Relaxed structures: Fm-3m K2O(111) on I-42m Ag2ZnSnS4(001)

5 cells of K2O(111) on 3 of Ag2ZnSnS4(001), with [1-21] along [110]; the film is strained by +3.3% and −0.6% in the plane and −1.2% along its normal. The learned potential PET-MAD placed the film on the substrate, for up to three pairs of terminations. DFT then relaxed up to 6 Å on each side of the interface, with the rest of the substrate held and the rest of the film rigid, and the same atoms of each slab alone.

The interface (24 Ag, 50 K, 25 O, 48 S, 12 Sn and 12 Zn atoms), relaxed in r2SCAN+rVV10:
171
Lattice="5.4507 5.4507 0 -10.9014 5.4507 0 0 0 53.76" pbc="T T F"
Ag -8.185 5.455 6.507
Ag -2.735 5.455 6.507
Ag 2.716 5.455 6.507
S 1.13 1.625 6.918
S -6.593 3.839 6.914
S -1.142 3.839 6.914
S -4.321 7.076 6.918
S 1.13 7.076 6.918
S -6.593 9.29 6.914
Zn -2.727 2.728 8.305
Zn 2.724 2.728 8.305
Zn -2.727 8.178 8.305
Sn -0.003 0.004 8.364
Sn -5.453 5.455 8.364
Sn -0.003 5.455 8.364
S -1.425 1.396 9.753
S -4.029 4.066 9.752
S 1.421 4.066 9.752
S -6.876 6.847 9.753
S -1.426 6.847 9.753
S -4.029 9.516 9.752
Ag -5.451 2.725 11.394
Ag 0 2.725 11.394
Ag -8.176 5.451 11.394
Ag -2.725 5.451 11.394
Ag 2.725 5.451 11.394
Ag -5.451 8.176 11.394
S 1.328 1.328 13.034
S -6.779 4.122 13.034
S -1.328 4.122 13.034
S 4.122 4.122 13.034
S -4.122 6.779 13.034
S 1.328 6.779 13.034
Zn 0 0 14.432
Sn -2.725 2.725 14.432
Sn 2.725 2.725 14.432
Zn -5.451 5.451 14.432
Zn 0 5.451 14.432
Sn -2.725 8.176 14.432
S -1.328 1.328 15.831
S -4.122 4.122 15.831
S 1.328 4.122 15.831
S -6.779 6.779 15.831
S -1.328 6.779 15.831
S -4.122 9.573 15.831
Ag -5.451 2.725 17.47
Ag 0 2.725 17.47
Ag -8.176 5.451 17.47
Ag -2.725 5.451 17.47
Ag 2.725 5.451 17.47
Ag -5.451 8.176 17.47
S 1.397 1.397 19.11
S -6.848 4.054 19.11
S -1.397 4.054 19.11
S 4.054 4.054 19.11
S -4.054 6.848 19.11
S 1.397 6.848 19.11
Sn 0 0 20.508
Zn -2.725 2.725 20.508
Zn 2.725 2.725 20.508
Sn -5.451 5.451 20.508
Sn 0 5.451 20.508
Zn -2.725 8.176 20.508
S -1.397 1.397 21.907
S -4.054 4.054 21.907
S 1.397 4.054 21.907
S -6.848 6.848 21.907
S -1.397 6.848 21.907
S -4.054 9.504 21.907
Ag -5.451 2.725 23.546
Ag 0 2.725 23.546
Ag -8.176 5.451 23.546
Ag -2.725 5.451 23.546
Ag 2.725 5.451 23.546
Ag -5.451 8.176 23.546
S 1.278 1.293 25.119
S -6.707 4.166 25.141
S -1.361 4.116 25.191
S 1.317 6.748 25.197
S -4.124 6.792 25.238
S -6.781 9.556 25.228
Sn 2.582 2.747 26.536
Sn -2.598 8.179 26.543
Sn -2.756 2.719 26.596
Zn -0.018 5.423 26.626
Zn -10.864 5.465 26.616
Zn -5.393 5.37 26.654
S -7.101 6.548 27.934
S -1.409 1.257 27.98
S 1.182 3.972 28.013
S -1.258 6.847 27.978
S -3.826 9.772 27.995
S -4.033 4.122 28.127
Ag -5.452 8.135 28.143
Ag -4.932 2.522 29.795
Ag -1.057 2.507 29.975
K 2.45 5.533 30.348
K -6.237 5.158 30.637
K -2.055 5.629 30.646
K -8.819 7.47 30.636
K -4.841 8.898 31.115
O 0.172 7.167 31.666
O -0.972 3.149 31.874
O 3.476 3.943 31.995
O -8.532 5.241 32.031
O -4.246 6.337 31.965
K -3.551 3.646 32.577
K -0.255 0.539 32.704
K 0.852 4.758 32.742
K -2.272 8.148 32.667
K -6.72 7.032 32.979
K 0.13 7.305 34.536
K -1.025 2.988 34.57
K 3.371 4.093 34.609
K -8.63 5.141 34.617
K -4.17 6.207 34.563
O -3.521 3.639 35.416
O 0.793 4.804 35.447
O -2.368 8.03 35.441
O -0.282 0.465 35.458
O -6.791 6.976 35.571
K 1.559 2.234 36.358
K -6.072 4.414 36.358
K -1.711 5.504 36.358
K 2.649 6.595 36.358
K -4.982 8.775 36.358
K -0.263 0.411 38.172
K -3.533 3.682 38.172
K 0.827 4.772 38.172
K -6.804 6.952 38.172
K -2.443 8.043 38.172
O 1.556 2.233 39.073
O -6.075 4.413 39.073
O -1.714 5.503 39.073
O 2.646 6.593 39.073
O -4.985 8.773 39.073
K -0.985 2.961 39.97
K 3.376 4.051 39.97
K -8.616 5.141 39.97
K -4.255 6.231 39.97
K 0.105 7.321 39.97
K 1.554 2.228 41.783
K -6.077 4.409 41.783
K -1.716 5.499 41.783
K 2.644 6.589 41.783
K -4.987 8.769 41.783
O -0.993 2.95 42.664
O 3.368 4.041 42.664
O -8.624 5.131 42.664
O -4.263 6.221 42.664
O 0.097 7.311 42.664
K -0.278 0.404 43.554
K -3.548 3.674 43.554
K 0.813 4.764 43.554
K -6.818 6.945 43.554
K -2.458 8.035 43.554
K -1.032 2.921 45.368
K 3.328 4.011 45.368
K -8.663 5.101 45.368
K -4.303 6.191 45.368
K 0.058 7.281 45.368
O -0.305 0.384 46.255
O -3.576 3.655 46.255
O 0.785 4.745 46.255
O -6.846 6.925 46.255
O -2.486 8.015 46.255
K 1.492 2.179 47.284
K -6.139 4.359 47.284
K -1.778 5.449 47.284
K 2.582 6.54 47.284
K -5.048 8.72 47.284

The strained slab of Fm-3m K2O(111) alone (50 K and 25 O atoms), relaxed in r2SCAN+rVV10:
75
Lattice="5.4507 5.4507 0 -10.9014 5.4507 0 0 0 30.24" pbc="T T F"
K 1.608 2.275 6.953
K -6.023 4.455 6.953
K -1.663 5.546 6.953
K 2.698 6.636 6.953
K -4.933 8.816 6.953
O -0.96 2.98 7.924
O 3.4 4.07 7.924
O -8.591 5.16 7.924
O -4.231 6.25 7.924
O 0.13 7.34 7.924
K -0.23 0.44 8.808
K -3.5 3.711 8.808
K 0.86 4.801 8.808
K -6.771 6.981 8.808
K -2.41 8.071 8.808
K -0.989 2.954 10.624
K 3.372 4.045 10.624
K -8.62 5.135 10.624
K -4.259 6.225 10.624
K 0.101 7.315 10.624
O -0.264 0.409 11.514
O -3.535 3.68 11.514
O 0.826 4.77 11.514
O -6.805 6.95 11.514
O -2.445 8.04 11.514
K 1.547 2.223 12.408
K -6.084 4.403 12.408
K -1.724 5.493 12.408
K 2.637 6.583 12.408
K -4.994 8.763 12.408
K -0.275 0.4 14.222
K -3.545 3.67 14.222
K 0.815 4.761 14.222
K -6.816 6.941 14.222
K -2.455 8.031 14.222
O 1.544 2.221 15.123
O -6.087 4.401 15.123
O -1.726 5.492 15.123
O 2.634 6.582 15.123
O -4.997 8.762 15.123
K -0.997 2.949 16.02
K 3.364 4.039 16.02
K -8.628 5.13 16.02
K -4.267 6.22 16.02
K 0.093 7.31 16.02
K 1.542 2.217 17.833
K -6.089 4.397 17.833
K -1.728 5.487 17.833
K 2.632 6.578 17.833
K -4.999 8.758 17.833
O -1.005 2.939 18.714
O 3.356 4.029 18.714
O -8.636 5.119 18.714
O -4.276 6.209 18.714
O 0.085 7.299 18.714
K -0.29 0.392 19.604
K -3.56 3.663 19.604
K 0.801 4.753 19.604
K -6.83 6.933 19.604
K -2.47 8.023 19.604
K -1.044 2.909 21.418
K 3.316 3.999 21.418
K -8.675 5.089 21.418
K -4.315 6.179 21.418
K 0.046 7.27 21.418
O -0.318 0.373 22.305
O -3.588 3.643 22.305
O 0.773 4.733 22.305
O -6.858 6.913 22.305
O -2.498 8.004 22.305
K 1.48 2.167 23.334
K -6.151 4.348 23.334
K -1.79 5.438 23.334
K 2.57 6.528 23.334
K -5.061 8.708 23.334
